Relaxed structures from a DFT study of interstitial H in amorphous In-Ga-Zn oxide (In:Ga:Zn = 2:3:1)

They can include metastable forms and reference structures, such as a clean host or a free molecule. Learned potentials proposed many of the starting structures, and made any amorphous part.

A periodic cell (Ga36HIn24O102Zn12, charge -1), relaxed in r2SCAN:
175
Lattice="12.9229 0 0 0 12.9229 0 0 0 12.9229" pbc="T T T"
O 7.41 8.428 0.097
Ga 2.859 4.1 0.206
O 3.555 2.372 0.3
Zn 6.18 4.5 0.442
O 1.176 4.753 0.381
O 1.759 7.78 0.527
O 8.574 2.719 0.605
Ga 9.455 4.317 0.76
O 8.041 5.555 0.803
Zn 1.306 11.299 0.816
O 12.212 1.951 0.851
Zn 10.375 11.538 0.911
O 6.328 1.144 1.05
Ga 12.15 8.797 1.006
Ga 2.931 9.065 1.128
O 5.699 10.956 1.088
O 3.853 12.71 1.125
O 4.553 8.355 1.198
O 10.458 9.572 1.203
Ga 7.035 12.293 1.283
Ga 2.73 1.147 1.551
O 3.607 5.075 1.621
Zn 4.772 6.557 1.561
O 8.82 12.714 1.616
O 1.309 0.022 1.844
In 1.09 6.223 1.822
O 12.12 7.164 1.847
In 6.402 9.107 1.813
Ga 7.318 2.425 1.913
O 0.186 10.087 1.944
Ga 12.589 0.685 2.153
O 6.069 3.769 2.162
H 10.282 1.803 2.42
Zn 11.394 3.013 2.423
O 9.882 4.416 2.587
O 8.123 9.945 2.648
O 2.882 10.254 2.561
O 11.393 12.239 2.552
O 2.458 2.535 2.747
Zn 7.866 6.041 2.738
O 12.731 4.516 2.759
O 6.312 7.178 2.767
Ga 9.66 9.038 2.828
In 4.484 11.571 2.886
In 4.108 3.762 3.226
O 6.49 12.39 3.177
In 11.149 6.017 3.297
O 2.081 7.2 3.392
O 9.385 7.237 3.353
In 9.616 0.361 3.506
O 12.806 1.872 3.588
O 7.905 1.985 3.604
Ga 12.327 10.741 3.562
Ga 0.976 3.426 3.739
O 5.664 9.883 3.889
Zn 2.237 9.175 3.971
O 10.85 9.72 4.092
O 4.185 0.356 4.192
Zn 7.372 10.855 4.199
In 6.168 1.072 4.482
O 2.397 4.443 4.458
O 4.694 5.836 4.455
O 7.576 5.155 4.567
In 5.458 7.938 4.597
O 5.373 3.032 4.747
In 9.073 3.385 4.729
Ga 2.897 6.275 4.749
O 12.579 12.113 4.847
O 12.382 6.341 4.908
O 0.596 9.666 4.875
O 8.721 12.033 4.93
O 10.302 1.715 5.003
Ga 5.947 4.678 5.335
O 10.152 5.124 5.277
O 3.526 8.366 5.317
In 12.294 1.293 5.583
O 0.081 3.521 5.581
In 8.652 6.696 5.614
O 8.628 8.771 5.667
O 2.752 11.097 5.898
In 3.278 0.656 5.967
In 0.414 7.753 5.995
Ga 0.95 11.44 5.97
Ga 11.831 4.958 6.153
In 10.452 9.66 6.177
O 6.678 0.535 6.438
O 2.111 6.253 6.412
O 6.509 7.531 6.368
O 1.286 0.506 6.47
O 3.285 2.674 6.745
O 8.083 3.267 6.657
In 1.758 4.115 6.748
Ga 8.45 12.266 6.744
Ga 3.238 9.526 6.784
O 7.058 10.865 6.975
O 5.531 4.971 7.071
O 11.908 8.622 7.197
Ga 7.488 9.032 7.276
O 9.985 11.323 7.294
O 10.944 3.859 7.504
O 12.776 5.873 7.468
O 1.696 8.678 7.528
O 11.73 1.173 7.599
Ga 7.293 1.849 7.615
O 0.042 11.142 7.579
O 8.709 6.039 7.655
Ga 5.542 11.736 7.7
Ga 9.181 4.263 7.794
O 4.08 12.921 7.756
O 4.585 10.118 7.913
Ga 5.698 6.594 7.966
O 8.706 0.743 8.054
O 4.075 7.494 8.175
O 9.098 9.007 8.248
O 0.879 2.869 8.34
In 4.417 3.57 8.316
Ga 2.361 6.813 8.274
Zn 1.855 1.17 8.357
Ga 0.107 9.515 8.51
Ga 12.179 12.549 8.463
Ga 11.982 2.79 8.631
O 2.675 4.889 8.628
O 6.239 2.667 8.849
O 6.678 8 8.886
Ga 9.839 10.638 9.093
Ga 12.425 6.069 9.241
O 6.08 12.658 9.206
In 8.844 7.255 9.423
O 3.356 2.045 9.545
O 0.711 0.081 9.56
Ga 9.705 0.868 9.647
O 8.982 3.754 9.552
O 5.421 5.371 9.617
O 11.461 9.758 9.614
O 10.776 12.29 9.617
Ga 4.356 0.445 9.711
O 1.057 7.041 9.674
In 4.821 8.951 9.658
O 10.939 6.864 9.94
O 12.38 4.378 9.965
O 1.303 9.89 9.963
O 8.273 11.133 9.957
O 11.099 2.036 10.156
In 1.721 3.642 10.174
In 7.047 4.05 10.275
O 3.323 12.009 10.502
Ga 1.533 11.628 10.572
Zn 10.539 4 10.713
Ga 7.2 12.606 10.689
O 8.365 1.126 10.875
O 7.979 5.941 10.87
O 3.625 7.676 10.88
Ga 11.096 8.484 10.892
Ga 4.395 6.011 11.053
O 9.277 8.58 11.099
O 5.651 10.144 11.091
O 5.337 0.408 11.448
O 3.201 4.66 11.41
In 1.612 8.34 11.389
O 0.814 2.481 11.598
In 7.729 9.917 11.599
In 12.405 0.839 11.704
O 6.033 3.295 11.912
O 12.44 8.547 12.113
O 0.632 12.068 12.092
In 4.415 11.437 12.297
Ga 7.433 6.761 12.386
O 7.579 11.866 12.397
O 10.845 4.384 12.547
O 5.597 6.15 12.523
O 10.702 12.839 12.46
Ga 5.23 1.785 12.614
O 2.647 10.209 12.61
Zn 9.136 0.956 12.758
Zn 12.662 3.628 12.795

A periodic cell (Ga36HIn24O102Zn12, charge -1), relaxed in HSE06:
175
Lattice="12.9229 0 0 0 12.9229 0 0 0 12.9229" pbc="T T T"
O 7.387 8.429 0.09
Ga 2.867 4.102 0.208
O 3.559 2.373 0.287
Zn 6.211 4.489 0.428
O 1.192 4.763 0.399
O 1.755 7.801 0.516
O 8.581 2.736 0.621
Ga 9.463 4.33 0.766
O 8.049 5.567 0.803
Zn 1.308 11.315 0.81
O 12.227 1.971 0.862
Zn 10.385 11.562 0.918
O 6.345 1.154 1.033
Ga 12.151 8.806 1.002
Ga 2.936 9.078 1.119
O 5.695 10.96 1.092
O 3.86 12.714 1.139
O 4.549 8.358 1.198
O 10.466 9.587 1.205
Ga 7.029 12.301 1.275
Ga 2.74 1.155 1.544
O 3.632 5.065 1.613
Zn 4.778 6.562 1.555
O 8.815 12.717 1.618
O 1.307 0.049 1.818
In 1.09 6.244 1.812
O 12.13 7.177 1.848
In 6.39 9.11 1.808
Ga 7.325 2.424 1.92
O 0.18 10.103 1.939
O 6.069 3.757 2.145
Ga 12.595 0.704 2.162
H 10.286 1.799 2.417
Zn 11.408 3.027 2.441
O 9.915 4.433 2.579
O 8.113 9.921 2.644
O 2.893 10.245 2.569
O 11.399 12.261 2.559
O 2.482 2.539 2.741
Zn 7.876 6.076 2.743
O 12.756 4.535 2.77
O 6.307 7.193 2.776
Ga 9.663 9.042 2.818
In 4.485 11.573 2.883
In 4.119 3.766 3.215
O 6.479 12.411 3.164
In 11.163 6.028 3.293
O 9.409 7.244 3.341
O 2.091 7.184 3.383
In 9.615 0.37 3.504
O 12.83 1.885 3.597
O 7.909 1.998 3.613
Ga 12.328 10.747 3.558
Ga 0.996 3.438 3.733
O 5.657 9.886 3.878
Zn 2.231 9.161 3.972
O 10.838 9.748 4.084
O 4.205 0.327 4.229
Zn 7.366 10.876 4.161
In 6.168 1.081 4.484
O 2.422 4.43 4.463
O 4.691 5.854 4.462
O 7.582 5.168 4.575
In 5.45 7.952 4.598
O 5.385 3.047 4.725
In 9.083 3.38 4.745
Ga 2.891 6.273 4.756
O 12.602 12.116 4.836
O 12.367 6.357 4.91
O 0.589 9.655 4.874
O 8.714 12.043 4.919
O 10.327 1.724 4.982
Ga 5.942 4.694 5.323
O 10.157 5.116 5.278
O 3.52 8.354 5.327
In 12.309 1.29 5.574
O 0.1 3.538 5.589
In 8.666 6.673 5.632
O 8.643 8.729 5.692
O 2.737 11.071 5.932
In 3.288 0.615 5.986
In 0.38 7.754 6.017
Ga 0.945 11.425 5.973
Ga 11.844 4.966 6.154
In 10.433 9.678 6.15
O 6.729 0.567 6.415
O 2.084 6.228 6.409
O 6.489 7.544 6.365
O 1.299 0.5 6.464
O 3.306 2.644 6.745
O 8.119 3.276 6.666
In 1.792 4.079 6.73
Ga 8.409 12.271 6.733
Ga 3.212 9.495 6.804
O 7.023 10.852 6.981
O 5.533 4.967 7.065
O 11.883 8.668 7.179
Ga 7.478 9.016 7.275
O 9.926 11.301 7.28
O 10.958 3.867 7.506
O 12.727 5.936 7.469
O 1.664 8.658 7.537
O 11.755 1.175 7.582
Ga 7.321 1.863 7.609
O 0.032 11.152 7.578
O 8.724 6.042 7.664
Ga 9.202 4.273 7.806
Ga 5.518 11.672 7.757
O 4.104 12.897 7.759
Ga 5.671 6.592 7.954
O 4.543 10.083 7.956
O 8.706 0.737 8.062
O 4.045 7.471 8.184
O 0.887 2.872 8.337
In 4.427 3.555 8.303
Ga 2.337 6.782 8.267
O 9.056 8.999 8.279
Zn 1.854 1.17 8.354
Ga 0.079 9.531 8.509
Ga 12.19 12.564 8.467
Ga 11.99 2.789 8.622
O 2.677 4.86 8.609
O 6.252 2.679 8.829
O 6.647 7.979 8.881
Ga 9.822 10.631 9.078
Ga 12.411 6.07 9.248
O 6.073 12.631 9.228
In 8.837 7.253 9.433
O 3.369 2.036 9.534
O 0.724 0.072 9.553
Ga 9.709 0.852 9.649
O 8.974 3.772 9.558
O 5.405 5.357 9.614
O 11.436 9.745 9.612
O 10.774 12.278 9.587
Ga 4.355 0.434 9.72
O 1.063 7.004 9.69
In 4.816 8.913 9.678
O 12.378 4.376 9.948
O 10.93 6.867 9.95
O 1.275 9.883 9.975
O 8.281 11.129 9.976
O 11.103 2.025 10.136
In 1.731 3.633 10.162
In 7.037 4.064 10.258
O 3.32 12.008 10.512
Ga 1.533 11.623 10.574
Zn 10.548 3.982 10.71
Ga 7.21 12.596 10.695
O 8.379 1.104 10.882
O 7.952 5.954 10.862
O 3.618 7.661 10.892
Ga 11.077 8.483 10.899
Ga 4.39 5.995 11.053
O 9.261 8.568 11.114
O 5.639 10.124 11.091
O 3.189 4.651 11.407
In 1.597 8.323 11.379
O 5.328 0.406 11.455
O 0.802 2.497 11.582
In 7.713 9.909 11.595
In 12.419 0.856 11.728
O 6.053 3.289 11.895
O 12.428 8.543 12.111
O 0.629 12.081 12.083
In 4.423 11.437 12.297
Ga 7.424 6.763 12.387
O 7.562 11.846 12.398
O 10.842 4.38 12.544
O 5.596 6.137 12.521
O 10.718 12.868 12.464
Ga 5.239 1.791 12.607
O 2.656 10.233 12.619
Zn 9.144 0.974 12.766
Zn 12.672 3.649 12.799

A periodic cell (Ga36HIn24O102Zn12, charge -1), relaxed in r2SCAN:
175
Lattice="12.9229 0 0 0 12.9229 0 0 0 12.9229" pbc="T T T"
Zn 12.534 3.54 0.036
O 7.385 8.434 0.042
Ga 2.838 4.091 0.226
O 3.571 2.366 0.261
O 1.13 4.67 0.417
Zn 6.209 4.503 0.466
O 1.751 7.785 0.519
Ga 9.481 4.434 0.646
O 8.635 2.79 0.674
O 7.968 5.564 0.7
Zn 1.328 11.439 0.711
Zn 10.431 11.613 0.885
Ga 12.204 8.893 0.965
O 6.338 1.131 1.075
Ga 2.913 9.078 1.137
O 10.5 9.67 1.146
O 5.673 10.99 1.085
O 11.546 2.302 1.216
O 4.539 8.358 1.203
O 3.632 12.623 1.17
O 1.014 0.372 1.308
Ga 7.082 12.281 1.283
Ga 2.644 1.197 1.458
O 3.633 5.044 1.612
Zn 4.769 6.554 1.553
O 8.87 12.82 1.582
In 1.084 6.221 1.817
In 6.401 9.107 1.77
Ga 7.371 2.397 1.943
O 12.19 7.314 1.882
O 0.198 10.251 1.862
Ga 12.38 0.894 2.049
O 6.085 3.707 2.164
O 9.845 4.852 2.402
O 8.122 10.065 2.537
O 2.875 10.24 2.591
O 11.334 12.373 2.606
O 2.467 2.521 2.731
Zn 8.008 6.06 2.692
O 6.378 7.154 2.703
Zn 11.173 3.288 2.843
O 12.757 4.611 2.791
Ga 9.672 9.168 2.761
In 4.484 11.557 2.883
In 4.147 3.729 3.226
O 6.531 12.338 3.171
In 11.172 6.225 3.326
O 2.19 7.164 3.344
O 9.397 7.423 3.357
Ga 12.409 10.787 3.522
In 9.494 0.14 3.562
O 8.011 1.862 3.604
O 12.812 1.913 3.579
Ga 0.991 3.471 3.698
O 5.657 9.808 3.843
Zn 2.317 9.106 3.996
O 10.849 9.886 4.048
O 4.238 0.321 4.207
Zn 7.325 10.729 4.218
O 4.732 5.78 4.43
In 6.222 1.043 4.46
O 2.448 4.396 4.466
In 5.494 7.85 4.538
O 7.624 5.199 4.564
O 5.428 2.996 4.749
In 9.251 3.433 4.673
O 12.883 12.13 4.716
Ga 2.928 6.238 4.751
O 12.569 6.308 4.829
O 0.636 9.628 4.83
O 8.643 11.866 5.016
O 10.403 1.213 5.203
Ga 6.021 4.647 5.322
O 10.202 5.374 5.305
O 3.581 8.269 5.331
In 12.584 1.223 5.527
O 0.131 3.511 5.592
In 8.634 6.779 5.619
O 8.548 8.878 5.659
O 2.871 10.968 5.92
Ga 1.09 11.34 5.931
In 3.415 0.67 5.999
In 0.403 7.754 5.987
H 10.159 0.939 6.106
Ga 11.88 4.997 6.098
In 10.401 9.731 6.125
O 6.719 0.552 6.435
O 2.144 6.187 6.419
O 6.495 7.546 6.369
O 1.432 0.445 6.494
O 8.172 3.263 6.582
In 1.821 4.07 6.739
O 3.357 2.649 6.798
Ga 3.294 9.385 6.828
Ga 8.318 12.202 6.821
O 5.558 4.954 7.059
O 11.863 8.673 7.121
O 6.966 10.851 7.091
Ga 7.451 9.029 7.308
O 9.958 11.361 7.319
O 10.958 3.848 7.405
O 12.741 5.952 7.436
O 11.794 1.142 7.485
O 1.673 8.618 7.495
O 0.072 11.124 7.499
Ga 7.334 1.897 7.567
Ga 9.207 4.306 7.744
O 8.666 6.058 7.659
O 4.068 12.912 7.84
Ga 5.692 6.584 7.937
Ga 5.461 11.667 7.864
O 8.748 0.769 8.015
O 4.521 10.076 8.037
O 4.055 7.479 8.158
O 9.078 9.022 8.249
O 0.916 2.809 8.337
Ga 2.348 6.755 8.271
Zn 1.969 1.154 8.362
In 4.436 3.596 8.376
Ga 0.107 9.497 8.449
Ga 12.214 12.53 8.376
Ga 12.005 2.777 8.511
O 2.649 4.854 8.656
O 6.283 2.674 8.831
O 6.658 7.983 8.89
Ga 9.868 10.633 9.092
Ga 12.43 6.076 9.218
O 6.11 12.678 9.268
In 8.861 7.259 9.412
O 0.752 0.045 9.499
O 9.006 3.76 9.495
Ga 9.716 0.863 9.618
O 3.381 2.063 9.613
O 5.387 5.336 9.609
O 11.495 9.76 9.582
O 10.861 12.317 9.619
O 1.062 7.013 9.679
In 4.823 8.879 9.723
Ga 4.399 0.49 9.789
O 12.416 4.361 9.873
O 10.952 6.874 9.921
O 1.373 9.822 9.862
O 11.129 2.03 10.033
O 8.335 11.191 9.967
In 1.628 3.614 10.225
In 7.08 4.067 10.252
Ga 1.594 11.54 10.477
O 3.347 12.04 10.532
Zn 10.586 3.965 10.632
O 7.938 5.971 10.817
Ga 7.247 12.639 10.755
O 8.454 1.129 10.922
O 3.606 7.626 10.887
Ga 11.12 8.488 10.87
Ga 4.35 5.949 11.049
O 9.306 8.611 11.067
O 5.663 10.146 11.084
In 12.469 0.681 11.402
O 3.129 4.629 11.414
In 1.613 8.327 11.376
O 5.368 0.41 11.513
In 7.745 9.92 11.564
O 0.671 2.427 11.682
O 6.082 3.31 11.904
O 0.54 11.856 11.913
O 12.462 8.568 12.083
Ga 7.349 6.767 12.333
In 4.418 11.426 12.311
O 10.842 4.479 12.412
O 7.619 11.828 12.423
O 5.539 6.127 12.503
O 10.87 0.068 12.553
Ga 5.281 1.826 12.636
O 2.655 10.201 12.595
Zn 9.328 1.144 12.806

A periodic cell (Ga36HIn24O102Zn12, charge -1), relaxed in HSE06:
175
Lattice="12.9229 0 0 0 12.9229 0 0 0 12.9229" pbc="T T T"
O 7.356 8.432 0.03
Zn 12.54 3.559 0.061
O 3.58 2.366 0.239
Ga 2.844 4.091 0.232
Zn 6.231 4.487 0.45
O 1.145 4.681 0.451
O 1.746 7.799 0.509
Ga 9.485 4.444 0.645
O 8.655 2.794 0.699
O 7.967 5.566 0.682
Zn 1.344 11.463 0.726
Zn 10.466 11.654 0.893
O 6.361 1.134 1.047
Ga 12.207 8.908 0.966
Ga 2.915 9.084 1.128
O 10.514 9.701 1.149
O 5.665 10.991 1.081
O 4.535 8.358 1.199
O 3.631 12.626 1.183
O 1.025 0.404 1.303
O 11.584 2.328 1.272
Ga 7.076 12.281 1.274
Ga 2.661 1.212 1.453
Zn 4.781 6.558 1.542
O 3.673 5.032 1.596
O 8.868 12.809 1.587
In 1.075 6.242 1.82
In 6.388 9.107 1.76
Ga 7.381 2.388 1.948
O 12.198 7.336 1.891
O 0.196 10.268 1.864
Ga 12.416 0.924 2.093
O 6.09 3.687 2.146
O 9.865 4.922 2.368
O 8.107 10.053 2.523
O 2.885 10.227 2.594
O 11.347 12.412 2.616
O 2.501 2.545 2.709
Zn 8.037 6.089 2.69
O 6.383 7.163 2.703
Ga 9.672 9.191 2.747
O 12.767 4.627 2.813
Zn 11.16 3.325 2.872
In 4.475 11.56 2.876
In 4.163 3.744 3.215
O 6.5 12.35 3.151
In 11.174 6.254 3.334
O 2.199 7.151 3.335
O 9.418 7.455 3.351
Ga 12.42 10.79 3.528
In 9.491 0.143 3.56
O 8.001 1.838 3.605
O 12.904 1.901 3.618
Ga 1.007 3.488 3.7
O 5.644 9.799 3.828
Zn 2.32 9.1 4.006
O 10.836 9.929 4.038
O 4.25 0.295 4.247
Zn 7.299 10.75 4.177
O 4.73 5.787 4.429
In 6.219 1.046 4.456
O 2.466 4.389 4.468
In 5.491 7.85 4.529
O 7.625 5.221 4.575
O 5.441 3.007 4.726
In 9.284 3.429 4.689
O 0.001 12.12 4.714
Ga 2.922 6.238 4.756
O 12.565 6.332 4.83
O 0.627 9.611 4.827
O 8.61 11.873 4.998
O 10.454 1.116 5.198
Ga 6.019 4.66 5.312
O 10.209 5.412 5.324
O 3.58 8.24 5.336
In 12.611 1.206 5.529
O 0.14 3.536 5.611
In 8.631 6.763 5.648
O 8.565 8.84 5.692
O 2.859 10.906 5.942
Ga 1.1 11.32 5.941
In 3.428 0.687 6.018
In 0.37 7.765 6.004
H 10.213 0.818 6.087
Ga 11.887 5.016 6.098
In 10.384 9.749 6.093
O 6.739 0.578 6.417
O 2.123 6.166 6.418
O 6.478 7.557 6.358
O 1.456 0.44 6.501
O 8.209 3.268 6.583
In 1.837 4.054 6.731
O 3.377 2.657 6.789
Ga 8.278 12.201 6.805
Ga 3.281 9.333 6.852
O 5.556 4.958 7.05
O 11.841 8.722 7.102
O 6.935 10.842 7.089
Ga 7.439 9.021 7.31
O 9.902 11.337 7.299
O 10.97 3.863 7.412
O 12.702 6.007 7.439
O 11.822 1.139 7.476
O 1.64 8.596 7.51
O 0.079 11.137 7.51
Ga 7.358 1.909 7.555
O 8.667 6.059 7.676
Ga 9.222 4.315 7.753
O 4.077 12.893 7.832
Ga 5.663 6.59 7.915
Ga 5.435 11.625 7.893
O 8.737 0.755 8.018
O 4.49 10.049 8.069
O 4.022 7.469 8.15
O 0.923 2.807 8.341
Ga 2.323 6.732 8.265
O 9.034 9.015 8.287
Zn 1.962 1.145 8.379
In 4.441 3.592 8.371
Ga 12.226 12.54 8.391
Ga 12.012 2.774 8.494
Ga 0.081 9.512 8.452
O 2.646 4.836 8.646
O 6.295 2.693 8.802
O 6.622 7.968 8.877
Ga 9.848 10.625 9.074
Ga 12.416 6.081 9.223
O 6.095 12.652 9.278
In 8.856 7.257 9.423
O 0.749 0.041 9.522
O 8.998 3.774 9.499
Ga 9.717 0.846 9.61
O 3.394 2.051 9.594
O 5.362 5.321 9.603
O 11.468 9.748 9.579
O 10.848 12.3 9.583
O 1.065 6.979 9.697
In 4.823 8.855 9.736
Ga 4.394 0.475 9.79
O 12.418 4.362 9.855
O 10.944 6.879 9.931
O 1.336 9.815 9.884
O 11.133 2.015 10.006
O 8.336 11.181 9.982
In 1.617 3.627 10.214
In 7.069 4.081 10.23
Ga 1.59 11.528 10.499
O 3.34 12.03 10.534
Zn 10.597 3.94 10.623
Ga 7.249 12.624 10.748
O 7.904 5.985 10.8
O 8.458 1.105 10.914
O 3.599 7.615 10.884
Ga 11.102 8.491 10.879
Ga 4.337 5.935 11.046
O 9.293 8.597 11.089
O 5.659 10.131 11.082
In 12.493 0.703 11.424
O 3.105 4.628 11.414
In 1.599 8.304 11.369
O 5.355 0.403 11.512
In 7.738 9.914 11.565
O 0.662 2.455 11.673
O 6.107 3.298 11.883
O 0.546 11.877 11.927
O 12.45 8.568 12.085
Ga 7.335 6.765 12.327
In 4.426 11.42 12.305
O 10.836 4.455 12.403
O 7.604 11.817 12.418
O 10.879 0.105 12.538
O 5.534 6.112 12.492
Ga 5.291 1.827 12.622
O 2.664 10.221 12.603
Zn 9.308 1.142 12.795

A periodic cell (Ga36HIn24O102Zn12, charge -1), relaxed in r2SCAN:
175
Lattice="12.9229 0 0 0 12.9229 0 0 0 12.9229" pbc="T T T"
Zn 12.529 3.587 0.087
O 7.384 8.398 0.108
O 3.639 2.255 0.228
O 1.053 4.848 0.318
Ga 2.67 3.92 0.427
Zn 5.799 4.49 0.552
O 1.661 7.851 0.578
O 8.683 2.659 0.743
Zn 1.448 11.487 0.711
Ga 9.425 4.327 0.788
O 8.055 5.582 0.832
Zn 10.399 11.621 0.924
O 6.362 1.11 1.014
Ga 12.144 8.919 1.008
O 5.737 10.953 1.092
O 3.623 12.445 1.051
O 11.698 2.197 1.22
O 4.5 8.386 1.233
Ga 2.873 9.102 1.153
O 10.442 9.685 1.221
Ga 7.068 12.287 1.293
O 3.868 4.912 1.544
Ga 2.909 1.176 1.649
O 8.846 12.781 1.646
O 1.274 0.234 1.652
Zn 4.65 6.604 1.672
In 0.935 6.278 1.781
In 6.403 9.088 1.819
Ga 7.31 2.393 1.921
O 12.044 7.324 1.925
O 0.151 10.299 1.856
Ga 12.597 0.868 2.08
O 2.13 2.961 2.091
O 6.216 3.807 2.258
O 8.096 10.03 2.641
O 2.819 10.206 2.645
O 11.362 12.46 2.617
O 9.785 4.442 2.654
Zn 7.781 6.005 2.731
O 12.642 4.639 2.815
O 6.272 7.197 2.786
Ga 9.63 9.109 2.832
In 4.467 11.52 2.817
Zn 11.267 3.098 2.866
O 4.103 1.403 3.133
In 4.144 3.518 3.186
O 6.393 12.411 3.215
In 11.052 6.102 3.315
O 2.117 7.059 3.349
O 9.319 7.315 3.365
Ga 12.252 10.919 3.424
In 9.493 0.35 3.549
O 0.154 1.879 3.597
O 7.856 1.905 3.643
Ga 1.019 3.533 3.563
O 5.648 9.871 3.885
Zn 2.244 8.99 3.976
O 10.826 9.882 4.063
Zn 7.31 10.886 4.221
O 10.499 2.014 4.42
O 2.483 4.286 4.403
In 5.899 1.106 4.473
O 4.69 5.891 4.498
O 7.513 5.236 4.612
In 5.434 7.942 4.621
In 8.879 3.469 4.69
Ga 2.879 6.113 4.731
O 0.546 9.412 4.834
O 12.782 12.072 4.836
O 5.403 3.091 4.87
O 12.266 6.34 4.942
O 8.737 11.998 4.971
O 10.069 5.121 5.312
Ga 5.881 4.744 5.386
O 3.515 8.338 5.353
In 12.496 1.335 5.475
O 0.068 3.561 5.61
In 8.633 6.731 5.65
O 8.616 8.806 5.682
In 3.528 12.679 5.669
Ga 0.794 10.919 5.903
O 1.713 0.91 6.134
H 2.241 1.76 6.115
Ga 11.764 4.922 6.14
In 0.378 7.617 6.083
In 10.433 9.698 6.152
O 2.585 10.859 6.162
O 6.729 0.565 6.391
O 2.106 6.205 6.403
O 6.481 7.602 6.417
O 8.111 3.256 6.666
Ga 8.361 12.275 6.772
O 3.214 2.826 6.934
In 1.658 4.171 6.899
Ga 3.287 9.262 6.956
O 6.998 10.873 7.003
O 5.54 5.032 7.139
O 11.859 8.623 7.188
Ga 7.466 9.057 7.297
O 9.924 11.328 7.312
O 11.825 1.148 7.405
O 10.92 3.819 7.498
O 12.745 5.824 7.494
O 12.897 11.071 7.542
Ga 7.251 1.865 7.606
O 1.621 8.568 7.587
O 8.694 6.047 7.68
Ga 9.168 4.269 7.816
Ga 5.491 11.702 7.8
O 4.02 12.912 7.766
O 8.713 0.777 8.036
Ga 5.656 6.643 7.996
O 4.566 10.089 8.033
O 3.997 7.555 8.136
Zn 2.205 1.264 8.224
O 9.044 9.008 8.292
In 4.395 3.667 8.422
Ga 2.298 6.813 8.409
Ga 12.241 12.569 8.364
O 0.905 2.789 8.451
Ga 12.004 2.771 8.573
Ga 0.06 9.454 8.554
O 2.556 4.971 8.805
O 6.248 2.711 8.863
O 6.625 7.981 8.953
Ga 9.848 10.634 9.094
O 6.136 12.706 9.194
Ga 12.383 6.047 9.279
O 0.836 0.095 9.373
In 8.797 7.25 9.456
Ga 9.697 0.852 9.61
O 8.982 3.77 9.576
O 11.437 9.737 9.641
O 10.873 12.327 9.581
O 3.445 2.073 9.673
O 5.31 5.355 9.675
O 0.918 7.125 9.729
Ga 4.423 0.474 9.755
In 4.811 8.901 9.77
O 1.329 9.891 9.908
O 12.374 4.35 9.966
O 10.889 6.839 9.955
O 8.323 11.159 9.997
O 11.114 2.008 10.054
In 1.645 3.596 10.333
In 7.035 4.09 10.304
Ga 1.616 11.639 10.424
O 3.403 11.994 10.479
Zn 10.547 4.002 10.724
Ga 7.237 12.604 10.735
O 3.52 7.597 10.845
O 8.428 1.108 10.903
O 7.919 5.958 10.88
Ga 11.069 8.449 10.911
Ga 4.264 5.915 11.145
O 9.266 8.568 11.124
O 5.692 10.137 11.12
In 12.424 0.723 11.422
In 1.564 8.402 11.426
O 5.433 0.358 11.46
O 3.122 4.541 11.578
In 7.765 9.904 11.646
O 0.653 2.435 11.764
O 0.662 12.022 11.927
O 6.133 3.321 11.987
O 12.401 8.588 12.13
In 4.429 11.399 12.289
Ga 7.355 6.703 12.435
O 7.671 11.841 12.442
O 10.824 0.002 12.516
O 10.784 4.446 12.544
O 5.527 6.165 12.533
Ga 5.306 1.791 12.561
O 2.643 10.152 12.559
Zn 9.246 1.036 12.761
